Relaxed surfaces of CdLi2TiO4 (I-42m)

Miller indices refer to the conventional cell with roughly a = 4.8 Å, c = 8.1 Å. A slab's termination, or an adsorbate's site, needn't be the most stable one. Unless it was free, the lattice is the bulk crystal's, which may come from another functional.

A (001) slab (2 Cd, 4 Li, 8 O and 2 Ti atoms), relaxed in r2SCAN:
16
Lattice="4.824 0 0 0 4.824 0 0 0 22.8462" pbc="T T F"
Li 0 2.412 7.519
O 1.262 1.443 8.339
O 3.562 3.381 8.339
Ti 2.412 2.412 9.369
Cd 0 0 9.451
O 3.425 1.339 10.447
O 1.399 3.485 10.447
Li 2.412 0 11.442
Li 0 2.412 11.404
O 1.013 1.073 12.399
O 3.811 3.751 12.399
Cd 2.412 2.412 13.395
Ti 0 0 13.478
O 3.674 0.969 14.507
O 1.15 3.855 14.507
Li 2.412 0 15.327

A (001) slab with H2O added as an adsorbate (4 Cd, 2 H, 8 Li, 17 O and 4 Ti atoms), relaxed in r2SCAN with the first 18 atoms held:
35
Lattice="4.824 4.824 0 -4.824 4.824 0 0 0 22.8462" pbc="T T F"
Li 0 2.412 6.269
Li 0 7.236 6.269
O 1.262 1.443 7.089
O -1.262 3.381 7.089
O 1.262 6.267 7.089
O -1.262 8.205 7.089
Ti -2.412 2.412 8.119
Ti 2.412 2.412 8.119
Cd 0 0 8.201
Cd 0 4.824 8.201
O -3.425 3.485 9.197
O 1.399 3.485 9.197
O -1.399 6.163 9.197
O 3.425 6.163 9.197
Li 0 2.412 10.154
Li -2.412 4.824 10.192
Li 2.412 4.824 10.192
Li 0 7.236 10.154
O 1.016 1.067 11.125
O -1.006 8.565 11.136
O -1.016 3.755 11.173
O 1.001 5.908 11.152
Cd 2.396 2.416 12.117
Ti -0.002 0.005 12.203
Ti 0.01 4.827 12.242
Cd 2.415 7.218 12.172
O 1.165 3.864 13.229
O 3.673 5.77 13.217
O -3.67 3.865 13.284
O -1.164 5.795 13.295
Li -2.398 4.798 14.14
Li 2.629 4.526 14.188
H -1.028 7.087 14.404
H -0.081 8.264 14.425
O -0.952 7.99 14.8

A (001) slab (4 Cd, 8 Li, 16 O and 4 Ti atoms), relaxed in r2SCAN with the first 18 atoms held:
32
Lattice="4.824 4.824 0 -4.824 4.824 0 0 0 22.8462" pbc="T T F"
Li 0 2.412 6.269
Li 0 7.236 6.269
O 1.262 1.443 7.089
O -1.262 3.381 7.089
O 1.262 6.267 7.089
O -1.262 8.205 7.089
Ti -2.412 2.412 8.119
Ti 2.412 2.412 8.119
Cd 0 0 8.201
Cd 0 4.824 8.201
O -3.425 3.485 9.197
O 1.399 3.485 9.197
O -1.399 6.163 9.197
O 3.425 6.163 9.197
Li 0 2.412 10.154
Li -2.412 4.824 10.192
Li 2.412 4.824 10.192
Li 0 7.236 10.154
O 1.014 1.073 11.148
O -1.012 3.752 11.148
O 1.013 5.897 11.147
O -1.013 8.576 11.146
Cd -2.411 2.411 12.141
Cd -2.41 7.235 12.142
Ti 0 -0.001 12.225
Ti 0.002 4.824 12.226
O -3.674 3.853 13.254
O 1.154 3.856 13.254
O -1.148 5.793 13.255
O 3.675 5.792 13.255
Li -2.413 4.824 14.071
Li 2.415 4.824 14.077
